Relaxed crystal structures

GaTaO4 (C2/m), relaxed in r2SCAN:
{"group": "C2/m", "cell": {"a": 12.488, "b": 3.803, "c": 6.598, "beta": 107.88}, "sites": [["Ga", "4i", 0.1964, 0, 0.3129], ["Ta", "4i", 0.1045, 0, 0.7285], ["O", "4i", 0.0548, 0, 0.3678], ["O", "4i", 0.1382, 0, 0.0154], ["O", "4i", 0.2583, 0, 0.6459], ["O", "4i", 0.3632, 0, 0.2989]]}
